Relaxed crystal structures

AgCuHgGeTe4 (I-4), relaxed in HSE06+D3:
{"group": "I-4", "cell": {"a": 6.189, "c": 12.061}, "sites": [["Ag", "2a", 0, 0, 0], ["Cu", "2b", 0, 0, 0.5], ["Hg", "2c", 0, 0.5, 0.25], ["Ge", "2d", 0, 0.5, 0.75], ["Te", "8g", 0.2219, 0.2536, 0.6198]]}
